Relaxed structures from a DFT study of interstitial H in amorphous In-Ga-Zn oxide (In:Ga:Zn = 3:1:1)

They can include metastable forms and reference structures, such as a clean host or a free molecule. Learned potentials proposed many of the starting structures, and made any amorphous part.

A periodic cell (Ga14HIn42O98Zn14, charge +1), relaxed in r2SCAN:
169
Lattice="12.9744 0 0 0 12.9744 0 0 0 12.9744" pbc="T T T"
Ga 11.996 4.239 0.018
O 2.945 7.813 0.11
O 1.594 0.766 0.293
In 3.327 1.988 0.544
In 1.042 6.873 0.484
O 4.663 0.439 0.571
O 11.832 2.392 0.569
O 10.115 4.264 0.569
O 8.053 1.598 0.677
O 5.157 3.234 0.661
In 10.428 11.746 0.817
O 0.314 4.976 1.093
O 12.338 10.71 1.148
O 5.841 7.474 1.241
Zn 5.031 5.184 1.324
In 0.99 12.075 1.292
In 9.926 2.25 1.407
O 2.446 10.675 1.418
In 6.245 9.621 1.463
Zn 9.037 5.507 1.593
O 11.717 7.348 1.559
O 7.023 5.085 1.713
In 6.94 2.974 1.796
Zn 3.74 7.597 1.918
O 9.461 10.475 2.173
O 10.248 0.295 2.283
O 3.458 5.686 2.269
O 6.728 11.591 2.283
O 1.329 7.767 2.392
In 5.26 12.953 2.442
O 2.766 2.298 2.493
In 12.661 9.077 2.531
Zn 12.208 5.707 2.609
O 4.367 9.261 2.729
O 8.778 3.101 2.933
Zn 6.911 6.841 2.898
O 8.954 6.733 3.045
O 5.861 1.807 3.173
Ga 3.044 10.483 3.216
O 0.427 12.867 3.167
In 2.448 4.155 3.255
O 7.094 8.902 3.274
In 8.557 12.036 3.27
O 3.52 12.334 3.409
In 9.204 8.88 3.606
Zn 11.571 0.455 3.715
O 11.099 4.725 3.838
O 1.228 10.124 3.844
O 0.763 5.199 3.924
In 2.064 0.955 3.968
Zn 1.593 6.906 4.109
O 11.329 8.749 4.074
Zn 5.296 8.682 4.402
O 8.418 0.524 4.735
Ga 5.153 2.47 4.705
O 4.104 4.003 4.707
O 6.022 6.742 4.672
In 9.723 5.917 4.837
O 11.225 1.971 4.929
In 9.078 2.526 4.901
O 1.394 2.775 4.856
O 3.296 7.465 4.878
O 8.951 10.642 4.874
Ga 0.336 11.386 4.928
O 11.572 11.935 4.969
In 12.501 3.772 5.062
O 3.715 10.299 5.162
O 3.822 1.34 5.312
Zn 4.156 12.348 5.411
O 9.043 7.806 5.543
O 1.576 12.553 5.639
In 4.345 5.853 5.66
O 6.624 2.552 5.815
O 8.567 4.451 5.811
In 2.15 9.029 5.849
O 0.726 7.404 5.938
Zn 7.356 10.551 5.86
O 5.995 11.949 5.9
In 11.739 8.243 6.018
O 6.189 9.062 6.271
O 11.145 6.254 6.44
In 7.253 7.258 6.405
O 0.344 10.073 6.351
In 10.229 11.306 6.436
In 2.751 2.862 6.5
In 7.335 0.535 6.564
Ga 7.028 4.074 6.795
O 2.612 5.09 6.916
In 11.396 1.435 7.066
O 9.244 1.817 7.075
O 12.343 3.313 7.099
O 5.936 5.599 7.124
In 4.797 10.323 7.194
Zn 0.93 6.027 7.276
O 8.355 11.688 7.345
Ga 1.98 12.696 7.429
O 10.882 9.538 7.475
O 3.764 12.181 7.516
O 3.255 9.01 7.611
O 1.716 1.496 7.707
O 4.399 3.32 7.734
O 11.425 12.455 7.823
O 8.157 6.673 8.229
In 10.213 6.198 8.283
In 12.78 10.277 8.366
O 6.448 0.83 8.458
O 7.258 3.594 8.574
Ga 3.466 4.752 8.668
O 12.772 5.705 8.766
O 1.335 11.613 8.791
In 9.101 2.545 9.078
Ga 2.612 8.326 9.136
O 5.791 10.68 9.053
Ga 5.59 2.575 9.169
In 12.366 3.702 9.183
O 0.781 8.533 9.201
O 11.287 1.857 9.297
O 3.203 6.548 9.271
Zn 10.06 9.269 9.331
In 7.696 11.844 9.315
In 4.8 12.681 9.335
O 1.906 3.862 9.423
O 10.223 4.437 9.415
In 6.643 5.744 9.393
Zn 2.304 1.927 9.525
O 10.777 7.567 9.734
O 4.117 1.564 9.829
O 4.924 4.514 9.917
O 8.967 0.453 9.959
O 11.509 10.673 10.006
In 11.004 12.78 9.959
O 8.506 10.067 10.096
In 12.747 7.02 10.383
O 0.995 0.803 10.456
Ga 1.775 12.125 10.544
O 5.886 7.447 10.602
O 3.524 8.924 10.643
In 5.752 9.51 10.825
O 3.546 11.852 10.837
O 6.318 2.522 11.007
O 6.42 12.428 10.985
Ga 1.714 4.247 11.234
O 7.591 5.339 11.183
O 9.228 2.752 11.283
In 3.794 6.821 11.322
H 10.102 2.349 11.382
O 12.958 3.495 11.382
In 9.549 4.985 11.499
O 1.593 6.048 11.507
In 7.679 0.987 11.732
Ga 5.112 3.761 11.758
O 11.498 5.832 11.888
In 12.255 10.198 11.924
O 1.204 10.957 11.86
O 3.123 3.367 11.975
Ga 8.739 10.101 11.955
O 11.654 12.625 12.04
In 12.943 1.375 12.149
O 12.776 8.161 12.187
Zn 4.927 12.162 12.225
O 5.035 5.56 12.379
O 10.37 9.323 12.431
O 8.869 11.864 12.444
In 6.965 6.883 12.498
O 7.278 9.132 12.478
In 2.908 9.853 12.51
O 4.965 10.261 12.717
O 9.119 6.749 12.927
Ga 10.846 7.51 12.886

A periodic cell (Ga14HIn42O98Zn14, charge +1), relaxed in HSE06:
169
Lattice="12.9744 0 0 0 12.9744 0 0 0 12.9744" pbc="T T T"
O 2.93 7.81 0.122
O 1.55 0.78 0.33
O 11.791 2.395 0.507
In 1.02 6.883 0.474
O 4.593 0.408 0.586
O 8.055 1.625 0.642
In 3.304 1.985 0.552
O 5.16 3.209 0.65
O 10.1 4.272 0.563
In 10.424 11.735 0.833
O 0.273 4.999 1.067
O 12.337 10.717 1.146
O 5.868 7.48 1.22
Zn 5.045 5.158 1.309
In 0.986 12.08 1.319
In 9.92 2.242 1.388
O 2.436 10.687 1.422
In 6.242 9.625 1.455
Zn 9.01 5.519 1.587
O 11.677 7.365 1.556
In 6.941 2.958 1.797
O 7.009 5.056 1.76
Zn 3.776 7.572 1.903
O 9.483 10.479 2.211
O 10.254 0.293 2.276
O 3.484 5.67 2.278
O 6.727 11.598 2.284
O 1.258 7.745 2.39
In 5.252 12.944 2.43
O 2.76 2.297 2.499
In 12.625 9.074 2.534
Zn 12.207 5.709 2.605
O 4.362 9.254 2.715
O 8.784 3.058 2.923
Zn 6.915 6.847 2.905
O 8.953 6.73 3.059
O 5.855 1.793 3.16
Ga 3.039 10.471 3.216
O 0.445 12.875 3.181
In 2.48 4.147 3.268
O 7.095 8.915 3.255
In 8.551 12.021 3.286
O 3.538 12.317 3.425
In 9.193 8.877 3.63
Zn 11.572 0.43 3.724
O 1.225 10.117 3.838
O 11.123 4.755 3.883
O 0.786 5.158 3.91
In 2.08 0.951 3.979
Zn 1.565 6.891 4.105
O 11.32 8.735 4.091
Zn 5.307 8.719 4.401
O 8.421 0.518 4.738
Ga 5.163 2.455 4.7
O 4.124 3.994 4.704
O 5.992 6.779 4.669
O 11.223 1.965 4.93
In 9.082 2.515 4.889
O 1.413 2.759 4.877
In 9.718 5.921 4.852
O 3.263 7.433 4.886
O 8.954 10.644 4.895
Ga 0.361 11.371 4.943
In 12.519 3.742 5.05
O 11.599 11.912 4.98
O 3.732 10.26 5.162
O 3.832 1.334 5.309
Zn 4.166 12.331 5.417
O 8.993 7.791 5.537
In 4.344 5.845 5.642
O 1.602 12.54 5.642
O 6.624 2.536 5.813
O 8.558 4.435 5.78
O 0.719 7.393 5.95
In 2.17 9 5.859
Zn 7.375 10.559 5.915
O 6.003 11.948 5.924
In 11.756 8.242 6.026
O 6.197 9.073 6.298
In 7.218 7.257 6.401
O 0.39 10.061 6.364
In 10.245 11.315 6.44
In 2.775 2.85 6.508
O 11.096 6.299 6.476
In 7.343 0.533 6.565
Ga 7.032 4.062 6.783
O 2.636 5.081 6.919
In 11.37 1.461 7.07
O 9.237 1.837 7.073
O 12.338 3.316 7.091
O 5.936 5.583 7.089
In 4.801 10.313 7.213
Zn 0.955 6.018 7.29
O 8.375 11.705 7.36
Ga 1.993 12.692 7.429
O 10.921 9.56 7.459
O 3.771 12.158 7.523
O 3.262 9.006 7.625
O 1.758 1.489 7.709
O 4.411 3.315 7.734
O 11.395 12.496 7.817
O 8.109 6.676 8.225
In 10.152 6.224 8.292
In 12.82 10.249 8.37
O 6.461 0.819 8.454
O 7.263 3.593 8.562
Ga 3.477 4.746 8.669
O 12.814 5.691 8.793
O 1.325 11.628 8.789
In 9.102 2.557 9.069
Ga 2.625 8.313 9.149
O 5.797 10.68 9.072
Ga 5.598 2.578 9.162
In 12.329 3.721 9.175
O 0.797 8.515 9.203
O 11.277 1.875 9.297
O 3.218 6.543 9.287
Zn 10.099 9.303 9.324
In 7.697 11.861 9.322
In 4.81 12.687 9.323
O 1.941 3.862 9.431
O 10.207 4.459 9.4
In 6.625 5.744 9.394
Zn 2.321 1.93 9.532
O 10.786 7.581 9.701
O 4.14 1.561 9.819
O 4.936 4.515 9.908
In 10.999 12.784 9.946
O 8.97 0.466 9.965
O 11.552 10.684 9.992
O 8.553 10.114 10.085
In 12.732 7.02 10.378
O 1.035 0.802 10.483
Ga 1.784 12.112 10.541
O 5.87 7.458 10.608
O 3.514 8.914 10.666
In 5.712 9.512 10.831
O 3.558 11.856 10.81
O 6.32 2.542 10.998
O 6.431 12.456 10.988
Ga 1.709 4.249 11.228
O 7.6 5.386 11.165
O 9.225 2.778 11.258
In 3.781 6.815 11.339
H 10.094 2.377 11.368
O 12.954 3.502 11.364
In 9.532 4.99 11.505
O 1.595 6.045 11.519
In 7.674 1.023 11.708
Ga 5.093 3.752 11.755
O 1.217 10.931 11.843
O 11.466 5.842 11.871
Ga 8.743 10.116 11.94
In 12.259 10.206 11.921
O 3.111 3.359 11.986
O 11.657 12.621 12.01
In 12.936 1.367 12.136
O 12.767 8.16 12.175
Zn 4.924 12.175 12.209
O 5.03 5.553 12.368
O 10.373 9.328 12.413
In 6.964 6.919 12.469
O 7.267 9.161 12.45
In 2.901 9.844 12.536
O 8.884 11.857 12.469
O 4.952 10.267 12.718
O 9.098 6.761 12.928
Ga 10.826 7.518 12.885
Ga 11.976 4.244 12.965

A periodic cell (Ga14HIn42O98Zn14, charge +1), relaxed in r2SCAN:
169
Lattice="12.9744 0 0 0 12.9744 0 0 0 12.9744" pbc="T T T"
Ga 11.988 4.223 0.006
O 2.935 7.801 0.139
O 1.466 0.713 0.262
H 5.461 2.033 0.327
O 4.626 0.511 0.53
In 3.109 1.926 0.49
O 5.317 2.988 0.526
In 1.006 6.859 0.453
O 11.872 2.392 0.613
O 10.11 4.246 0.602
O 7.989 1.601 0.704
In 10.418 11.705 0.808
O 0.322 4.957 1.071
O 12.321 10.654 1.149
O 6.008 7.452 1.204
In 9.921 2.203 1.319
In 0.939 12.027 1.289
Zn 5.149 5.566 1.386
O 2.458 10.693 1.422
O 11.77 7.317 1.517
In 6.233 9.608 1.454
Zn 9.048 5.525 1.597
O 7.009 5.059 1.844
In 7.032 3.01 1.94
Zn 3.407 7.647 2.099
O 9.431 10.463 2.168
O 10.248 0.269 2.257
O 3.495 5.694 2.293
O 6.702 11.607 2.257
In 5.247 0.006 2.409
O 1.34 7.721 2.416
O 2.783 2.282 2.467
In 12.661 9.044 2.533
Zn 12.204 5.66 2.584
O 4.35 9.233 2.71
Zn 6.975 6.897 2.947
O 8.886 3.059 2.954
O 8.985 6.75 3.053
O 5.841 1.823 3.171
In 2.49 4.148 3.243
Ga 3.059 10.499 3.219
O 0.438 12.85 3.166
O 7.085 8.947 3.289
In 8.539 12.044 3.255
O 3.539 12.345 3.407
In 9.211 8.898 3.618
Zn 11.565 0.436 3.692
O 1.24 10.108 3.831
O 11.114 4.738 3.861
O 0.775 5.155 3.888
In 2.07 0.944 3.97
O 11.337 8.702 4.07
Zn 1.507 6.868 4.189
Zn 5.308 8.729 4.404
O 8.434 0.527 4.734
Ga 5.161 2.467 4.73
O 4.119 4.002 4.707
O 6.008 6.791 4.67
O 1.428 2.768 4.838
O 3.254 7.451 4.848
O 11.275 1.941 4.933
In 9.143 2.517 4.931
In 9.742 5.933 4.853
O 8.953 10.66 4.865
Ga 0.343 11.377 4.912
O 11.572 11.896 4.924
In 12.525 3.751 5.046
O 3.742 10.288 5.143
O 3.825 1.34 5.317
Zn 4.181 12.356 5.414
O 9.027 7.82 5.54
In 4.348 5.865 5.639
O 1.596 12.529 5.632
O 6.637 2.549 5.818
O 8.579 4.453 5.792
In 2.164 9.031 5.849
Zn 7.37 10.557 5.872
O 6.009 11.957 5.903
O 0.72 7.404 5.967
In 11.738 8.254 6.036
O 6.195 9.08 6.293
O 0.358 10.068 6.34
In 7.245 7.271 6.412
In 10.232 11.332 6.423
In 2.754 2.864 6.507
O 11.134 6.278 6.463
In 7.365 0.541 6.572
Ga 7.052 4.077 6.788
O 2.618 5.092 6.9
In 11.454 1.433 7.075
O 9.282 1.823 7.085
O 12.388 3.331 7.08
O 5.942 5.601 7.095
In 4.809 10.34 7.209
Zn 0.942 6.019 7.293
O 8.355 11.684 7.346
Ga 1.99 12.685 7.426
O 10.881 9.561 7.454
O 3.778 12.189 7.517
O 3.263 9.027 7.615
O 1.694 1.487 7.678
O 4.402 3.341 7.74
O 11.479 12.429 7.792
O 8.146 6.688 8.229
In 10.194 6.201 8.301
In 12.781 10.31 8.349
O 6.426 0.839 8.435
O 7.255 3.605 8.563
Ga 3.452 4.779 8.661
O 12.794 5.698 8.773
O 1.364 11.61 8.803
Ga 5.594 2.545 9.113
In 9.161 2.529 9.127
Ga 2.602 8.35 9.143
O 5.782 10.699 9.085
O 11.372 1.82 9.248
In 12.36 3.703 9.176
O 0.774 8.56 9.196
O 3.156 6.572 9.265
Zn 10.064 9.279 9.294
In 7.695 11.831 9.33
O 1.916 3.858 9.421
O 10.259 4.427 9.378
In 6.649 5.721 9.374
In 4.798 12.695 9.358
Zn 2.265 1.917 9.499
O 10.794 7.59 9.707
O 4.083 1.575 9.793
O 9.001 0.392 9.877
O 4.871 4.624 9.931
In 11.008 12.773 9.945
O 11.505 10.67 9.987
O 8.499 10.038 10.066
In 12.744 7.02 10.358
O 1.001 0.795 10.47
O 5.864 7.436 10.61
Ga 1.783 12.119 10.567
O 3.525 8.918 10.661
In 5.727 9.502 10.828
O 6.25 2.555 10.944
O 3.559 11.87 10.878
O 6.461 12.536 10.988
O 9.221 2.685 11.23
Ga 1.705 4.24 11.227
O 7.626 5.387 11.154
In 3.805 6.79 11.329
O 12.96 3.484 11.374
In 9.524 4.765 11.498
O 1.607 6.037 11.503
In 7.783 1.143 11.654
Ga 5.079 3.791 11.695
O 11.464 5.792 11.865
Ga 8.761 10.1 11.916
In 12.248 10.18 11.897
O 1.206 10.927 11.863
O 3.118 3.377 12.012
O 11.663 12.561 12.036
In 12.828 1.37 12.092
O 12.773 8.142 12.155
Zn 5.008 12.182 12.223
O 5.022 5.503 12.44
In 7.07 6.955 12.419
O 7.276 9.167 12.437
O 10.372 9.289 12.41
O 8.899 11.848 12.413
In 2.918 9.843 12.525
O 4.972 10.287 12.733
Ga 10.845 7.463 12.846
O 9.129 6.736 12.966

A periodic cell (Ga14HIn42O98Zn14, charge +1), relaxed in HSE06:
169
Lattice="12.9744 0 0 0 12.9744 0 0 0 12.9744" pbc="T T T"
O 9.127 6.772 0.009
O 2.904 7.804 0.152
O 1.426 0.713 0.301
H 5.425 2.025 0.34
In 0.974 6.869 0.441
O 4.6 0.508 0.538
In 3.078 1.909 0.499
O 5.308 2.98 0.528
O 11.837 2.391 0.564
O 10.094 4.249 0.587
O 7.998 1.633 0.675
In 10.419 11.693 0.83
O 0.286 4.972 1.043
O 6.04 7.454 1.175
O 12.327 10.658 1.152
In 9.917 2.2 1.316
In 0.935 12.028 1.331
Zn 5.16 5.579 1.357
In 6.218 9.605 1.447
O 2.456 10.71 1.428
O 11.769 7.332 1.506
Zn 9.025 5.538 1.583
In 7.032 3.005 1.928
O 7.003 5.045 1.862
Zn 3.363 7.632 2.126
O 9.459 10.465 2.212
O 10.252 0.266 2.255
O 3.521 5.687 2.309
O 6.698 11.609 2.265
In 5.247 0.006 2.4
O 1.303 7.703 2.422
O 2.767 2.28 2.468
In 12.643 9.042 2.542
Zn 12.207 5.651 2.579
O 4.337 9.224 2.7
O 8.882 3.03 2.946
Zn 6.981 6.9 2.947
O 8.99 6.747 3.065
O 5.841 1.82 3.157
In 2.522 4.141 3.245
Ga 3.06 10.496 3.224
O 0.454 12.862 3.187
O 7.086 8.956 3.266
In 8.533 12.026 3.271
O 3.56 12.336 3.417
In 9.202 8.893 3.639
Zn 11.564 0.415 3.705
O 1.236 10.111 3.821
O 11.139 4.761 3.9
O 0.796 5.111 3.873
In 2.086 0.943 3.984
O 11.334 8.687 4.083
Zn 1.469 6.843 4.202
Zn 5.324 8.759 4.397
O 8.43 0.518 4.736
Ga 5.172 2.457 4.722
O 4.135 3.994 4.7
O 5.982 6.822 4.661
O 11.263 1.937 4.934
In 9.136 2.505 4.919
O 1.444 2.752 4.859
In 9.734 5.929 4.864
O 3.218 7.419 4.854
O 8.955 10.656 4.887
Ga 0.367 11.368 4.929
O 11.597 11.877 4.938
In 12.539 3.719 5.035
O 3.75 10.259 5.142
O 3.838 1.336 5.312
Zn 4.19 12.343 5.423
O 8.983 7.801 5.533
In 4.348 5.857 5.616
O 1.623 12.52 5.636
O 6.638 2.537 5.815
O 8.571 4.437 5.767
In 2.184 9.004 5.858
Zn 7.388 10.564 5.926
O 6.015 11.953 5.93
O 0.708 7.395 5.981
In 11.744 8.246 6.04
O 6.201 9.089 6.314
O 0.407 10.06 6.349
In 7.211 7.268 6.406
In 10.246 11.336 6.426
In 2.775 2.856 6.511
O 11.086 6.311 6.491
In 7.37 0.537 6.575
Ga 7.051 4.069 6.777
O 2.639 5.089 6.903
In 11.422 1.453 7.077
O 9.272 1.838 7.082
O 12.379 3.327 7.072
O 5.938 5.588 7.055
In 4.814 10.331 7.228
Zn 0.963 6.01 7.308
O 10.92 9.577 7.437
O 8.375 11.701 7.361
Ga 2.005 12.686 7.429
O 3.785 12.167 7.527
O 3.273 9.019 7.626
O 1.737 1.483 7.682
O 4.411 3.337 7.732
O 11.452 12.464 7.782
O 8.098 6.686 8.223
In 10.132 6.217 8.304
In 12.823 10.28 8.349
O 6.442 0.839 8.434
O 7.257 3.612 8.553
Ga 3.465 4.773 8.661
O 12.836 5.677 8.798
O 1.353 11.626 8.8
In 9.156 2.535 9.113
Ga 5.6 2.557 9.11
O 5.792 10.698 9.102
O 11.365 1.83 9.246
In 12.328 3.713 9.165
Ga 2.618 8.333 9.154
O 0.791 8.536 9.189
O 3.181 6.565 9.286
Zn 10.104 9.306 9.289
In 7.701 11.848 9.34
In 4.816 12.704 9.347
O 1.951 3.86 9.431
O 10.247 4.441 9.355
In 6.636 5.716 9.386
Zn 2.284 1.922 9.507
O 10.8 7.594 9.669
O 4.107 1.573 9.777
O 9.008 0.4 9.889
O 4.891 4.603 9.914
In 11.003 12.771 9.926
O 11.551 10.677 9.968
O 8.552 10.084 10.059
In 12.726 7.018 10.347
O 1.046 0.796 10.504
O 5.85 7.446 10.627
Ga 1.796 12.108 10.563
O 3.515 8.913 10.681
In 5.69 9.504 10.833
O 6.244 2.573 10.944
O 3.575 11.877 10.851
O 6.472 12.56 10.99
O 7.658 5.452 11.139
O 9.189 2.714 11.192
Ga 1.696 4.241 11.222
O 12.953 3.483 11.357
In 3.788 6.795 11.351
In 9.518 4.764 11.489
O 1.605 6.033 11.516
In 7.766 1.185 11.636
Ga 5.043 3.773 11.697
O 11.436 5.796 11.847
O 1.222 10.902 11.842
Ga 8.769 10.119 11.907
In 12.254 10.196 11.892
O 3.093 3.347 12.018
O 11.666 12.556 12.003
In 12.827 1.357 12.084
O 12.756 8.143 12.132
Zn 5.003 12.195 12.21
O 4.983 5.486 12.421
In 7.099 7.007 12.395
O 7.266 9.202 12.408
O 10.381 9.304 12.396
In 2.91 9.836 12.55
O 8.914 11.842 12.451
O 4.957 10.293 12.734
Ga 10.842 7.477 12.842
Ga 11.969 4.222 12.954

A periodic cell (Ga14HIn42O98Zn14, charge -1), relaxed in r2SCAN:
169
Lattice="12.9744 0 0 0 12.9744 0 0 0 12.9744" pbc="T T T"
Ga 11.97 4.32 0.029
Ga 10.655 7.308 0
O 3.072 7.853 0.174
O 1.785 0.741 0.254
O 5.258 3.187 0.522
O 10.077 4.21 0.464
In 1.222 6.874 0.495
O 8.062 1.551 0.581
In 3.493 1.931 0.579
O 4.815 0.378 0.743
O 11.985 2.526 0.739
In 10.621 11.777 0.889
O 0.311 5.068 1.073
O 12.391 10.596 1.062
In 9.976 2.201 1.232
In 1.012 12.042 1.156
O 5.955 7.502 1.278
Zn 5.038 5.037 1.381
O 2.446 10.623 1.356
In 6.334 9.664 1.529
O 11.556 7.351 1.589
Zn 9 5.264 1.722
In 6.976 2.876 1.779
O 6.977 4.989 1.789
Zn 3.989 7.559 1.861
O 9.594 10.487 2.164
O 6.901 11.641 2.167
O 10.272 0.342 2.26
O 3.493 5.685 2.272
O 2.814 2.338 2.471
O 1.164 7.65 2.465
In 12.595 9.052 2.524
Zn 12.32 5.8 2.65
O 4.413 9.275 2.681
In 5.367 12.84 2.691
O 8.886 3.117 2.82
Zn 6.962 6.875 2.913
O 8.962 6.667 3.026
O 0.442 12.942 2.981
O 5.905 1.808 3.189
Ga 2.994 10.462 3.152
In 2.464 4.159 3.29
O 7.152 8.919 3.311
In 8.644 12.07 3.256
O 3.486 12.32 3.382
In 9.24 8.903 3.607
Zn 11.658 0.496 3.672
O 11.179 4.741 3.85
O 1.133 10.146 3.757
In 2.092 0.926 3.916
O 0.834 5.249 3.998
O 11.337 8.688 4.124
Zn 1.639 6.984 4.219
Zn 5.106 8.715 4.465
O 6.001 6.772 4.631
O 8.678 0.581 4.724
Ga 5.173 2.42 4.726
O 4.166 3.978 4.676
O 11.475 11.823 4.738
In 9.304 2.576 4.816
O 1.429 2.772 4.815
In 9.827 5.975 4.826
O 8.813 10.658 4.845
O 11.376 1.971 4.931
Ga 0.251 11.344 4.884
O 3.348 7.493 5.024
O 3.637 10.25 4.979
In 12.584 3.814 5.112
O 6.125 12.331 5.132
O 3.818 1.323 5.323
O 9.081 7.833 5.492
Zn 4.232 12.105 5.489
In 4.389 5.802 5.639
O 1.359 12.637 5.583
O 8.679 4.422 5.747
Zn 7.074 10.708 5.699
O 6.603 2.572 5.895
O 0.816 7.495 6.046
In 2.215 9.15 5.987
In 11.824 8.323 6.099
O 6.125 9.135 6.211
In 7.272 7.324 6.263
In 10.112 11.367 6.315
In 7.388 0.608 6.429
O 11.204 6.324 6.429
O 0.319 10.129 6.375
In 2.778 2.822 6.484
Ga 7.164 4.111 6.772
O 2.65 4.966 6.839
O 5.982 5.507 7.046
In 11.507 1.392 7.104
O 9.331 1.816 7.067
O 12.298 3.335 7.135
O 8.182 11.715 7.246
O 3.649 12.179 7.311
Ga 1.919 12.739 7.34
Zn 1.116 6.198 7.477
O 10.79 9.634 7.452
O 11.435 12.379 7.623
O 1.608 1.54 7.653
O 3.151 9.315 7.819
O 4.313 3.269 7.98
O 8.195 6.617 8.036
In 5.146 8.779 8.084
O 6.293 0.623 8.326
In 10.246 6.167 8.251
In 12.593 10.62 8.341
O 7.369 3.409 8.527
Ga 3.329 4.859 8.649
O 12.71 5.745 8.803
O 2.552 6.671 8.823
O 1.325 11.742 8.819
Ga 5.364 2.147 9.038
In 9.33 2.459 9.098
In 4.565 12.249 9.127
In 12.402 3.7 9.213
Ga 2.238 8.479 9.169
Zn 9.994 9.302 9.25
O 5.814 10.546 9.159
In 7.628 11.896 9.25
H 7.258 3.979 9.315
In 6.421 6.416 9.251
O 0.44 8.79 9.251
O 11.391 1.736 9.35
O 1.844 3.854 9.424
O 10.287 4.418 9.4
Zn 2.257 1.922 9.46
O 3.958 1.142 9.735
O 10.654 7.593 9.694
O 8.903 0.44 9.899
O 4.588 5.206 9.987
O 8.416 10.049 10.122
O 11.42 10.817 10.126
In 12.601 7.07 10.386
O 1.027 0.896 10.543
In 10.799 12.816 10.518
O 3.281 8.798 10.628
Ga 1.765 12.211 10.599
O 6.017 2.661 10.737
O 7.492 5.494 10.808
O 5.843 7.732 10.928
O 3.521 11.697 10.926
O 6.496 12.466 11.045
O 8.978 2.792 11.143
In 6.175 9.764 11.099
Ga 1.754 4.238 11.247
In 3.797 6.864 11.317
O 12.969 3.586 11.424
In 9.383 4.852 11.413
In 7.546 1.293 11.566
O 1.798 6.006 11.552
Ga 4.993 3.908 11.655
O 3.158 3.287 11.919
O 11.389 5.875 11.88
Ga 8.994 10.039 11.941
In 12.354 10.003 11.872
O 1.176 11.025 11.891
O 0.134 8.108 12.133
O 9.439 11.781 12.171
Zn 4.94 12.262 12.237
In 0.133 1.55 12.289
O 10.495 9.037 12.294
In 2.981 9.881 12.437
O 11.843 12.856 12.35
O 5.062 5.59 12.471
In 6.927 6.799 12.525
O 7.529 9.255 12.679
O 5.051 10.322 12.779
O 8.957 6.533 12.942
